Relaxed point defects in ZnBeSe2 (Pmn21)

Each is one defect in a periodic cell, named by the atoms that it adds and removes. Nearby atoms may have rearranged, and its site needn't be the most stable one. Unless it was free, the lattice is the bulk crystal's, which may come from another functional.

Zn in place of one Se atom (Be48Se95Zn49, charge +1, atomic moments summing to 0.5 μB), relaxed in r2SCAN:
192
Lattice="-7.6062 0 6.2814 7.6062 0 6.2814 0 39.9109 0" pbc="T T T"
Zn -0.001 7.634 0.031
Be -0.001 33.4 0.001
Se 1.904 10.644 2.25
Se -0.001 14.15 2.219
Se 0 20.351 2.235
Se -1.902 23.852 2.211
Se 1.901 23.851 2.211
Se -1.905 30.02 2.24
Se 1.904 30.02 2.24
Se -0.001 33.444 2.229
Se -1.905 10.644 2.25
Se -1.967 4.454 2.43
Se 1.964 4.453 2.43
Se -1.902 17.259 2.434
Se 1.901 17.26 2.433
Se 0 26.946 2.429
Se -1.888 36.928 2.415
Se 1.887 36.929 2.415
Se -0.001 7.55 2.476
Zn -0.001 0.969 2.562
Zn -0.002 3.33 3.14
Be -0.001 9.717 3.105
Zn -1.904 12.947 3.121
Zn 1.902 12.947 3.121
Be 0 16.203 3.104
Be -1.902 19.402 3.083
Be 1.901 19.402 3.084
Zn 0 22.636 3.115
Be -1.902 25.885 3.103
Be 1.902 25.885 3.103
Be 0 29.07 3.088
Zn -3.793 3.061 3.186
Zn 3.791 3.061 3.186
Be -1.923 6.558 3.186
Be 1.921 6.557 3.186
Zn -1.912 32.269 3.152
Zn 1.911 32.269 3.152
Zn 0 35.637 3.182
Zn -1.805 39.169 3.169
Zn 1.801 39.17 3.169
Se -5.711 6.418 5.391
Se -1.904 6.419 5.411
Se 1.902 6.419 5.411
Se 5.709 6.417 5.391
Se -3.805 9.885 5.396
Se -0.001 9.887 5.395
Se 3.804 9.885 5.396
Se -3.803 16.063 5.356
Se -0.001 16.065 5.356
Se 3.803 16.063 5.356
Se -5.705 19.565 5.375
Se -1.902 19.564 5.374
Se 1.901 19.565 5.375
Se 5.704 19.565 5.374
Se -5.705 25.763 5.356
Se -1.902 25.763 5.356
Se 1.902 25.763 5.356
Se 5.704 25.763 5.356
Se -3.803 29.275 5.376
Se 0 29.274 5.376
Se 3.802 29.275 5.376
Se -0.001 2.874 5.531
Se -3.799 2.864 5.583
Se 3.797 2.864 5.583
Se -5.707 12.963 5.58
Se -1.902 12.963 5.579
Se 1.901 12.963 5.579
Se 5.705 12.963 5.579
Se -3.803 22.652 5.572
Se 0 22.652 5.571
Se 3.803 22.652 5.571
Se -5.7 32.377 5.593
Se -1.899 32.377 5.594
Se 1.898 32.377 5.594
Se 5.699 32.376 5.593
Se -3.789 35.545 5.556
Se 0 35.548 5.583
Se 3.788 35.545 5.556
Se -5.678 39.155 5.621
Se -1.873 39.195 5.566
Se 1.871 39.195 5.566
Se 5.676 39.155 5.622
Be -5.705 10.84 6.242
Be -1.902 10.84 6.242
Be 1.9 10.84 6.241
Be 5.704 10.84 6.243
Be -3.804 14.029 6.247
Be -0.001 14.031 6.247
Be 3.803 14.029 6.247
Be -3.803 20.511 6.226
Be -0.001 20.511 6.226
Be 3.803 20.511 6.226
Be -5.705 23.709 6.241
Be -1.902 23.709 6.241
Be 1.901 23.709 6.241
Be 5.704 23.709 6.241
Be -5.703 30.207 6.233
Be -1.901 30.208 6.232
Be 1.9 30.208 6.233
Be 5.702 30.207 6.233
Zn -3.777 0.565 6.336
Zn 3.775 0.565 6.335
Zn -5.672 4.199 6.318
Zn -1.894 4.175 6.314
Zn 1.892 4.175 6.313
Zn 5.67 4.199 6.317
Zn -3.81 7.633 6.308
Zn -0.001 7.636 6.311
Zn 3.808 7.633 6.309
Zn -5.704 17.282 6.257
Zn -1.903 17.282 6.258
Zn 1.902 17.282 6.257
Zn 5.703 17.282 6.258
Zn -3.803 26.972 6.252
Zn 0 26.97 6.253
Zn 3.803 26.972 6.252
Be -3.797 33.411 6.291
Be -0.001 33.411 6.3
Be 3.796 33.411 6.291
Zn -5.712 36.778 6.303
Zn -1.899 36.844 6.318
Zn 1.899 36.845 6.318
Zn 5.71 36.778 6.303
Zn -0.001 0.589 6.358
Se -1.895 10.644 8.531
Se 1.893 10.644 8.53
Se -3.802 14.151 8.5
Se -0.001 14.152 8.499
Se 3.801 14.151 8.5
Se -3.804 20.352 8.517
Se 0 20.351 8.517
Se 3.803 20.352 8.517
Se -1.902 23.85 8.493
Se 1.901 23.851 8.493
Se -1.899 30.024 8.521
Se 1.898 30.024 8.521
Se -3.794 33.473 8.516
Se 0 33.501 8.521
Se 3.793 33.473 8.516
Se -3.949 0.699 8.74
Se 3.947 0.699 8.739
Se -1.89 4.332 8.733
Se 1.888 4.332 8.732
Se -1.901 17.261 8.715
Se 1.9 17.261 8.715
Se -3.801 26.946 8.711
Se 0 26.947 8.711
Se 3.801 26.946 8.711
Se -1.916 37.069 8.716
Se 1.915 37.069 8.716
Se -0.001 0.734 8.759
Se -0.001 7.523 8.751
Se -3.787 7.556 8.752
Se 3.784 7.557 8.752
Be -1.901 6.488 9.446
Be 1.899 6.487 9.447
Be -3.794 9.72 9.389
Be -0.001 9.699 9.389
Be 3.792 9.72 9.389
Zn -1.9 12.947 9.403
Zn 1.898 12.947 9.403
Be -3.803 16.204 9.385
Be 0 16.204 9.386
Be 3.801 16.204 9.385
Be -1.903 19.403 9.365
Be 1.902 19.403 9.365
Zn -3.804 22.636 9.396
Zn 0 22.635 9.396
Zn 3.803 22.636 9.397
Be -1.901 25.883 9.384
Be 1.901 25.884 9.384
Be -3.802 29.07 9.369
Be 0 29.07 9.37
Be 3.801 29.07 9.369
Zn -1.892 32.274 9.433
Zn 1.891 32.274 9.433
Zn -3.767 35.692 9.434
Zn -0.001 35.748 9.405
Zn 3.766 35.692 9.434
Zn -0.001 3.063 9.532
Zn -1.955 39.373 9.483
Zn 1.953 39.373 9.483
Se -0.001 16.065 11.638
Se -0.001 9.883 11.677
Se 0 29.275 11.659
Se -0.001 35.527 11.811
Se -0.001 22.652 11.853
Se -0.001 2.858 11.966
Zn -0.001 0.509 12.427
Be -0.001 14.031 12.529
Be -0.001 20.512 12.507
Zn 0 26.971 12.534

Zn in place of one Se atom (Be48Se95Zn49, charge -1, atomic moments summing to 0.6 μB), relaxed in r2SCAN:
192
Lattice="-7.6062 0 6.2814 7.6062 0 6.2814 0 39.9109 0" pbc="T T T"
Zn 0.004 7.577 0.062
Se 0.001 14.156 2.245
Se -0.006 20.354 2.229
Se -1.908 23.849 2.191
Se 1.897 23.85 2.192
Se -1.909 30.007 2.199
Se 1.902 30.009 2.198
Se -0.002 33.427 2.198
Zn -0.041 1.108 2.293
Se -1.899 10.656 2.29
Se 1.908 10.657 2.289
Se -1.903 17.259 2.436
Se 1.901 17.259 2.438
Se -0.006 26.944 2.402
Se -1.915 36.937 2.404
Se 1.91 36.934 2.396
Se -1.948 4.49 2.474
Se 1.941 4.48 2.476
Se 0.002 7.564 2.51
Be 0.006 9.691 3.147
Be -0.001 16.196 3.117
Be -1.907 19.396 3.076
Be 1.897 19.398 3.074
Zn -0.005 22.644 3.1
Be -1.908 25.894 3.078
Be 1.896 25.896 3.077
Be -0.003 29.088 3.05
Zn -1.914 32.289 3.109
Zn 1.911 32.289 3.11
Zn -0.002 35.68 3.1
Zn -3.727 2.99 3.208
Zn 3.725 2.988 3.202
Zn -0.009 3.227 3.182
Be -1.931 6.544 3.215
Be 1.933 6.538 3.215
Zn -1.9 12.933 3.155
Zn 1.904 12.933 3.155
Zn 1.268 39.152 3.243
Zn -1.282 39.144 3.279
Se -5.709 25.759 5.333
Se -1.907 25.761 5.333
Se 1.898 25.758 5.332
Se 5.699 25.76 5.333
Se -3.803 29.27 5.343
Se -0.003 29.269 5.344
Se 3.799 29.27 5.343
Se -5.698 6.41 5.436
Se -1.903 6.419 5.443
Se 1.913 6.418 5.442
Se 5.707 6.408 5.435
Se -3.801 9.885 5.436
Se 0.003 9.879 5.437
Se 3.81 9.885 5.436
Se -3.806 16.064 5.372
Se -0.001 16.067 5.372
Se 3.801 16.065 5.372
Se -5.711 19.568 5.365
Se -1.906 19.569 5.368
Se 1.896 19.567 5.366
Se 5.7 19.568 5.368
Se -3.791 35.527 5.541
Se 0 35.545 5.524
Se 3.797 35.534 5.546
Se -5.672 39.136 5.517
Se 5.701 39.147 5.519
Se -3.811 2.857 5.62
Se 0.007 2.905 5.617
Se 3.822 2.859 5.615
Se -5.705 12.965 5.612
Se -1.898 12.963 5.611
Se 1.902 12.962 5.611
Se 5.706 12.962 5.612
Se -3.809 22.65 5.556
Se -0.008 22.65 5.554
Se 3.796 22.651 5.555
Se -5.702 32.374 5.552
Se -1.897 32.377 5.554
Se 1.898 32.377 5.554
Se 5.699 32.373 5.551
Se -1.912 39.195 5.645
Se 1.927 39.197 5.622
Be -3.81 20.514 6.215
Be -0.005 20.514 6.217
Be 3.797 20.515 6.215
Be -5.711 23.718 6.219
Be -1.908 23.719 6.219
Be 1.894 23.717 6.219
Be 5.698 23.718 6.219
Zn -3.807 26.992 6.228
Zn -0.003 26.991 6.227
Zn 3.798 26.992 6.228
Be -5.704 30.235 6.194
Be -1.901 30.238 6.197
Be 1.897 30.238 6.196
Be 5.7 30.235 6.194
Zn -7.58 0.488 6.273
Zn -3.803 7.59 6.347
Zn 0.005 7.579 6.345
Zn 3.812 7.589 6.346
Be -5.702 10.817 6.276
Be -1.897 10.815 6.277
Be 1.904 10.814 6.275
Be 5.71 10.815 6.277
Be -3.801 14.016 6.272
Be 0.002 14.019 6.271
Be 3.803 14.017 6.273
Zn -5.706 17.282 6.261
Zn -1.904 17.282 6.259
Zn 1.9 17.282 6.261
Zn 5.703 17.281 6.259
Be -3.798 33.433 6.264
Be 3.798 33.437 6.264
Be 0.001 33.453 6.265
Zn -5.702 36.827 6.279
Zn 5.705 36.844 6.285
Zn -1.893 36.858 6.308
Zn 1.894 36.865 6.295
Zn -3.849 0.542 6.409
Zn 3.862 0.54 6.396
Zn 0.014 0.559 6.383
Zn -5.714 4.141 6.372
Zn -1.903 4.136 6.358
Zn 1.914 4.137 6.357
Zn 5.729 4.138 6.372
Se -3.798 14.153 8.527
Se 0.002 14.161 8.524
Se 3.801 14.154 8.528
Se -3.808 20.355 8.509
Se -0.005 20.352 8.511
Se 3.8 20.356 8.509
Se -1.906 23.848 8.473
Se 1.896 23.85 8.473
Se -1.9 30.024 8.484
Se 1.892 30.024 8.483
Se -3.798 33.477 8.492
Se -0.001 33.525 8.493
Se 3.793 33.475 8.492
Se -1.887 10.653 8.572
Se 1.891 10.654 8.57
Se -1.904 17.261 8.717
Se 1.899 17.26 8.719
Se -3.806 26.944 8.684
Se -0.007 26.944 8.683
Se 3.796 26.943 8.684
Se -1.915 37.056 8.699
Se 1.913 37.06 8.686
Se -4.143 0.646 8.788
Se 0.007 0.736 8.775
Se 4.144 0.654 8.781
Se -1.951 4.341 8.758
Se 1.948 4.34 8.759
Se 0.005 7.513 8.79
Se -3.778 7.574 8.792
Se 3.783 7.583 8.792
Be -3.803 29.089 9.33
Be -0.004 29.088 9.331
Be 3.795 29.088 9.33
Be -3.786 9.7 9.43
Be 0.003 9.661 9.43
Be 3.792 9.707 9.43
Zn -1.893 12.932 9.437
Zn 1.896 12.931 9.438
Be -3.803 16.194 9.398
Be -0.002 16.198 9.399
Be 3.801 16.195 9.398
Be -1.907 19.398 9.358
Be 1.899 19.398 9.355
Zn -3.808 22.644 9.382
Zn -0.004 22.643 9.381
Zn 3.797 22.644 9.383
Be -1.907 25.893 9.359
Be 1.895 25.895 9.359
Zn -1.892 32.314 9.387
Zn 1.888 32.313 9.388
Zn -3.775 35.736 9.43
Zn 3.769 35.734 9.424
Zn 0.001 35.808 9.413
Zn -2.052 39.426 9.415
Zn 2.062 39.427 9.412
Zn -0.002 3.103 9.467
Be -1.908 6.454 9.492
Be 1.918 6.454 9.492
Se -0.002 29.269 11.626
Se 0.005 9.874 11.717
Se 0 16.066 11.654
Se 0.009 2.896 11.844
Se -0.007 22.651 11.835
Se -0.003 35.524 11.808
Be -0.005 20.515 12.498
Zn -0.004 26.991 12.509
Be -0.002 33.425 12.533
Be 0 14.018 12.554

Be in place of one Se atom (Be49Se95Zn48, charge +2), relaxed in r2SCAN:
192
Lattice="-7.6062 0 6.2814 7.6062 0 6.2814 0 39.9109 0" pbc="T T T"
Zn -0.001 7.644 0.002
Se -1.903 10.628 2.235
Se 1.9 10.628 2.235
Se 0 14.144 2.208
Se 0 20.356 2.217
Se -1.901 23.858 2.191
Se 1.901 23.858 2.191
Se -1.905 30.041 2.22
Se 1.905 30.041 2.221
Se -0.001 33.477 2.217
Se -1.994 4.41 2.41
Se 1.989 4.409 2.41
Se 0 7.517 2.448
Se -1.902 17.258 2.422
Se 1.901 17.258 2.421
Se 0 26.966 2.412
Se -1.876 37.073 2.47
Se 1.873 37.073 2.47
Zn -1.332 39.409 2.915
Zn 1.329 39.41 2.914
Be -0.001 9.709 3.086
Zn -1.902 12.954 3.109
Zn 1.902 12.954 3.109
Be -0.001 16.209 3.096
Be -1.901 19.409 3.068
Be 1.902 19.408 3.068
Zn 0 22.642 3.1
Be -1.902 25.891 3.079
Be 1.902 25.891 3.079
Be 0 29.082 3.075
Zn -1.912 32.273 3.137
Zn 1.91 32.273 3.137
Zn -0.002 35.678 3.115
Zn -3.815 3.004 3.166
Zn 3.812 3.004 3.166
Be -1.93 6.545 3.157
Be 1.928 6.544 3.158
Zn -0.002 3.652 3.333
Be 0 0.488 4.587
Se -3.803 16.056 5.347
Se 0 16.055 5.348
Se 3.803 16.056 5.347
Se -5.704 25.772 5.332
Se -1.903 25.772 5.332
Se 1.903 25.772 5.332
Se 5.704 25.772 5.332
Se -5.707 6.413 5.359
Se -1.886 6.367 5.384
Se 1.883 6.368 5.385
Se 5.705 6.413 5.358
Se -3.799 9.865 5.376
Se -0.001 9.867 5.377
Se 3.797 9.865 5.376
Se -5.705 19.561 5.359
Se -1.902 19.562 5.359
Se 1.902 19.562 5.359
Se 5.705 19.561 5.359
Se -3.802 29.284 5.361
Se 0 29.283 5.363
Se 3.8 29.283 5.361
Se -0.001 2.611 5.476
Se -0.002 35.541 5.534
Se -1.834 39.251 5.53
Se 1.833 39.25 5.53
Se -3.827 2.868 5.567
Se 3.825 2.869 5.567
Se -5.703 12.948 5.565
Se -1.902 12.95 5.565
Se 1.901 12.949 5.564
Se 5.702 12.948 5.565
Se -3.803 22.657 5.553
Se 0 22.656 5.553
Se 3.803 22.657 5.554
Se -5.699 32.396 5.573
Se -1.903 32.398 5.58
Se 1.901 32.398 5.58
Se 5.697 32.396 5.573
Se -3.805 35.568 5.551
Se 3.802 35.568 5.552
Se -5.63 39.136 5.682
Se 5.628 39.135 5.682
Be -5.703 10.836 6.231
Be -1.901 10.838 6.231
Be 1.899 10.838 6.231
Be 5.701 10.836 6.231
Be -3.803 14.029 6.237
Be -0.001 14.028 6.237
Be 3.802 14.028 6.237
Zn -5.705 17.284 6.248
Zn -1.901 17.285 6.248
Zn 1.901 17.285 6.248
Zn 5.704 17.284 6.248
Be -3.803 20.514 6.207
Be 0 20.513 6.207
Be 3.804 20.514 6.207
Be -5.705 23.713 6.221
Be -1.901 23.713 6.22
Be 1.901 23.713 6.221
Be 5.705 23.713 6.22
Zn -3.803 26.964 6.24
Zn 0 26.961 6.24
Zn 3.803 26.964 6.24
Be -5.701 30.209 6.213
Be -1.902 30.21 6.213
Be 1.901 30.21 6.214
Be 5.7 30.209 6.212
Zn -1.904 4.122 6.258
Zn 1.901 4.122 6.258
Zn -5.687 4.225 6.294
Zn 5.684 4.226 6.294
Zn -3.798 7.629 6.282
Zn -0.002 7.638 6.292
Zn 3.796 7.63 6.282
Be -3.8 33.412 6.285
Be -0.001 33.401 6.292
Be 3.797 33.412 6.285
Zn -1.885 36.783 6.298
Zn 1.882 36.782 6.297
Zn -3.77 0.619 6.382
Zn 3.77 0.619 6.381
Zn -5.722 36.734 6.38
Zn 5.719 36.734 6.38
Zn -0.001 0.058 6.904
Se -1.896 10.63 8.517
Se 1.895 10.63 8.517
Se -3.803 14.145 8.49
Se -0.001 14.147 8.489
Se 3.802 14.144 8.49
Se -3.803 20.357 8.499
Se 0 20.356 8.499
Se 3.803 20.356 8.499
Se -1.9 23.859 8.472
Se 1.901 23.858 8.473
Se -1.903 30.048 8.502
Se 1.902 30.048 8.502
Se -3.808 33.534 8.512
Se -0.001 33.525 8.514
Se 3.806 33.534 8.512
Se -1.902 4.307 8.673
Se 1.901 4.308 8.672
Se -3.787 7.535 8.727
Se -0.001 7.502 8.727
Se 3.785 7.534 8.727
Se -1.901 17.259 8.703
Se 1.901 17.26 8.703
Se -3.801 26.964 8.694
Se 0 26.97 8.694
Se 3.801 26.964 8.694
Se -1.906 37.106 8.685
Se 1.902 37.107 8.685
Se -4.056 0.677 8.767
Se 4.054 0.676 8.766
Se -0.001 0.729 9.071
Be -1.902 19.409 9.35
Be 1.902 19.41 9.35
Be -1.904 6.483 9.41
Be 1.901 6.483 9.411
Be -3.797 9.72 9.367
Be -0.001 9.703 9.371
Be 3.796 9.719 9.367
Zn -1.901 12.955 9.392
Zn 1.899 12.955 9.392
Be -3.803 16.209 9.377
Be 0 16.21 9.378
Be 3.802 16.209 9.377
Zn -3.802 22.642 9.381
Zn 0 22.641 9.381
Zn 3.803 22.642 9.381
Be -1.9 25.892 9.361
Be 1.9 25.892 9.361
Be -3.802 29.08 9.355
Be -0.001 29.087 9.358
Be 3.802 29.08 9.355
Zn -1.906 32.285 9.413
Zn 1.905 32.285 9.413
Zn -3.782 35.749 9.429
Zn 3.778 35.749 9.429
Zn -0.002 35.752 9.405
Zn 0 3.162 9.559
Zn -2.105 39.347 9.559
Zn 2.102 39.347 9.559
Se 0 16.054 11.63
Se -0.001 29.287 11.646
Se -0.001 9.874 11.659
Se 0 22.656 11.835
Se -0.001 35.544 11.811
Se -0.002 2.859 11.996
Zn -0.002 0.492 12.25
Be 0 14.026 12.519
Be 0 20.513 12.489
Zn 0 26.962 12.522
Be -0.001 33.397 12.552

Be in place of one Se atom (Be49Se95Zn48, charge -2), loosely relaxed in r2SCAN:
192
Lattice="-7.6062 0 6.2814 7.6062 0 6.2814 0 39.9109 0" pbc="T T T"
Zn 0.001 7.543 0.024
Be -0.009 33.464 0.022
Se 0 14.147 2.224
Se -0.002 20.355 2.232
Se -1.903 23.853 2.209
Se 1.9 23.855 2.209
Se -1.909 30.036 2.247
Se 1.9 30.04 2.247
Se -0.013 33.466 2.249
Be -0.391 0.932 2.263
Se -1.907 10.635 2.255
Se 1.902 10.634 2.252
Se -1.96 4.487 2.437
Se -1.903 17.258 2.429
Se 1.9 17.259 2.427
Se -0.003 26.959 2.429
Se 1.859 36.987 2.415
Se 1.849 4.375 2.451
Se -0.004 7.547 2.471
Se -1.946 37.031 2.476
Zn 1.116 39.346 2.778
Zn -0.149 2.894 3.018
Zn -3.75 2.997 3.148
Be 0.001 9.657 3.111
Zn -1.903 12.895 3.12
Zn 1.901 12.892 3.122
Be -0.001 16.18 3.101
Be -1.904 19.393 3.075
Be 1.9 19.393 3.075
Zn 0 22.645 3.109
Be -1.904 25.909 3.1
Be 1.899 25.911 3.099
Be -0.003 29.118 3.087
Zn -0.056 35.753 3.142
Zn 3.724 2.996 3.164
Be 1.9 6.436 3.169
Be -1.934 6.514 3.179
Zn -1.923 32.347 3.165
Zn 1.904 32.352 3.163
Zn 3.783 35.816 3.211
Zn -1.422 39.346 3.446
Se -5.697 6.39 5.403
Se -1.909 6.401 5.409
Se 1.906 6.393 5.403
Se 5.711 6.38 5.397
Se -3.806 9.875 5.397
Se -0.003 9.868 5.4
Se 3.803 9.864 5.397
Se -3.804 16.059 5.357
Se -0.002 16.061 5.357
Se 3.802 16.059 5.357
Se -5.707 19.566 5.368
Se -1.903 19.566 5.367
Se 1.899 19.566 5.368
Se 5.703 19.566 5.368
Se -5.706 25.768 5.356
Se -1.903 25.771 5.357
Se 1.903 25.767 5.357
Se 5.701 25.77 5.357
Se -3.806 29.286 5.38
Se -0.002 29.288 5.382
Se 3.799 29.291 5.38
Se -5.493 39.063 5.425
Se 1.935 39.225 5.392
Se 0.03 2.877 5.533
Se -3.791 2.846 5.568
Se 3.835 2.857 5.582
Se -5.709 12.954 5.586
Se -1.903 12.952 5.583
Se 1.899 12.952 5.585
Se 5.702 12.951 5.581
Se -3.805 22.653 5.566
Se -0.003 22.653 5.568
Se 3.801 22.653 5.566
Se -5.709 32.384 5.604
Se -1.897 32.385 5.609
Se 1.9 32.396 5.605
Se 5.693 32.394 5.602
Se -3.783 35.513 5.564
Se 0.001 35.553 5.563
Se 3.804 35.578 5.6
Se 5.909 39.248 5.63
Se -1.855 39.159 5.777
Be -5.708 10.786 6.238
Be -1.904 10.786 6.24
Be 1.899 10.785 6.236
Be 5.7 10.786 6.24
Be -0.003 14 6.249
Be 3.801 13.997 6.25
Zn -5.706 17.269 6.249
Zn -1.904 17.27 6.249
Zn 1.901 17.269 6.248
Zn 5.702 17.27 6.25
Be -3.805 20.514 6.217
Be -0.002 20.514 6.219
Be 3.802 20.515 6.217
Be -5.706 23.729 6.234
Be -1.904 23.73 6.234
Be 1.899 23.727 6.234
Be 5.702 23.729 6.234
Zn -3.805 27.022 6.25
Zn 0.002 27.021 6.247
Zn 3.802 27.024 6.25
Be -5.708 30.262 6.242
Be -1.902 30.263 6.242
Be 1.899 30.27 6.242
Be 5.697 30.269 6.242
Zn 1.884 36.977 6.25
Zn 3.869 0.488 6.293
Zn 0.108 0.565 6.339
Zn -5.715 4.093 6.344
Zn -1.864 4.08 6.31
Zn 1.908 4.089 6.32
Zn 0.002 7.543 6.306
Zn 3.811 7.539 6.306
Zn -3.805 7.557 6.314
Be -3.805 13.998 6.251
Be -3.802 33.453 6.314
Be 0.005 33.483 6.313
Be 3.796 33.488 6.314
Zn -5.685 36.82 6.313
Zn 5.707 36.953 6.344
Zn -3.768 0.549 6.43
Zn 5.764 4.074 6.353
Zn -1.902 36.839 6.394
Zn -7.111 0.434 6.647
Se -1.901 10.622 8.536
Se 1.883 10.642 8.533
Se -3.804 14.145 8.507
Se -0.005 14.149 8.505
Se 3.799 14.148 8.506
Se -3.806 20.355 8.512
Se -0.001 20.354 8.514
Se 3.801 20.356 8.512
Se -1.903 23.853 8.49
Se 1.899 23.854 8.49
Se -1.903 30.042 8.528
Se 1.893 30.04 8.527
Se -3.807 33.519 8.544
Se -0.009 33.528 8.54
Se 3.783 33.498 8.54
Se 4.076 0.678 8.704
Se 0.044 0.751 8.734
Se -1.937 4.331 8.714
Se 1.924 4.347 8.721
Se -1.905 17.261 8.71
Se 1.898 17.259 8.709
Se -3.804 26.958 8.713
Se -0.005 26.958 8.71
Se 3.799 26.956 8.713
Se 1.878 37.059 8.657
Se -4.027 0.656 8.792
Se -3.804 7.526 8.755
Se -0.003 7.504 8.751
Se 3.779 7.569 8.753
Se -1.929 37.076 8.782
Zn 2.05 39.44 9.345
Be -3.803 9.644 9.394
Be -0.004 9.631 9.396
Be 3.781 9.674 9.392
Zn -1.902 12.885 9.4
Zn 1.895 12.9 9.406
Be -3.805 16.179 9.382
Be -0.005 16.181 9.382
Be 3.8 16.182 9.382
Be -1.904 19.395 9.356
Be 1.901 19.393 9.357
Zn -3.805 22.644 9.389
Zn -0.001 22.645 9.39
Zn 3.801 22.645 9.389
Be -1.904 25.908 9.381
Be 1.897 25.909 9.381
Be -3.805 29.118 9.366
Be -0.005 29.116 9.369
Be 3.797 29.115 9.365
Zn 1.881 32.349 9.442
Zn -1.905 32.356 9.441
Zn 3.762 35.798 9.44
Zn 0.004 3.086 9.496
Be -1.913 6.42 9.452
Be 1.911 6.434 9.457
Zn -0.011 35.831 9.466
Zn -1.964 39.488 9.516
Se -0.003 16.061 11.639
Se -0.005 9.865 11.68
Se -0.006 29.289 11.665
Se -0.002 22.653 11.849
Se 0.039 2.802 11.856
Se -0.018 35.544 11.858
Be -0.004 14 12.531
Be -0.002 20.515 12.5
Zn -0.001 27.022 12.529
